Relaxed structures from a DFT study of the gas-phase reaction MoOF4 + SiF(OH)(OSiH3)2 → MoO(OSiF(OSiH3)2)F3 + HF; second reactant: a molecular model of a silanol beside a fluoride, surface modeled: silica

They can include metastable forms and fragments. Learned potentials proposed many of the starting structures.

A free molecule (4 F, 6 H, 1 Mo, 4 O and 3 Si atoms, singlet), relaxed in ωB97X-D3(BJ):
18
pbc="F F F"
Mo -0.774 1.71 -0.806
F -0.042 0.102 -1.451
F -2.096 2.665 0.042
F -1.963 1.474 -2.198
O 0.263 2.854 -1.345
O -0.07 1.2 0.824
Si 0.411 -0.209 1.527
F 0.502 0.054 3.08
O 1.85 -0.633 0.984
Si 2.833 -0.573 -0.344
H 4.215 -0.812 0.13
H 2.434 -1.624 -1.308
H 2.734 0.769 -0.965
O -0.716 -1.327 1.25
Si -2.082 -1.42 0.343
H -1.871 -2.275 -0.842
H -2.436 -0.037 -0.104
H -3.193 -1.916 1.183

The reactants' complex (5 F, 7 H, 1 Mo, 4 O and 3 Si atoms, singlet), relaxed in ωB97X-D3(BJ):
20
pbc="F F F"
Mo -0.447 1.732 -1.579
F -2.215 1.215 -1.486
F 1.283 2.078 -1.031
F -0.943 3.368 -0.886
F -0.005 -0.074 -1.501
O -0.317 2.051 -3.177
O -0.62 1.257 0.74
H -1.043 1.944 1.269
Si -0.36 -0.221 1.464
F -0.669 0.049 2.997
O 1.158 -0.655 1.261
Si 2.702 -0.242 0.845
H 3.607 -1.168 1.566
H 2.873 -0.398 -0.616
H 2.969 1.155 1.261
O -1.393 -1.306 0.917
Si -1.594 -2.444 -0.266
H -0.271 -2.939 -0.713
H -2.374 -3.554 0.332
H -2.342 -1.85 -1.396
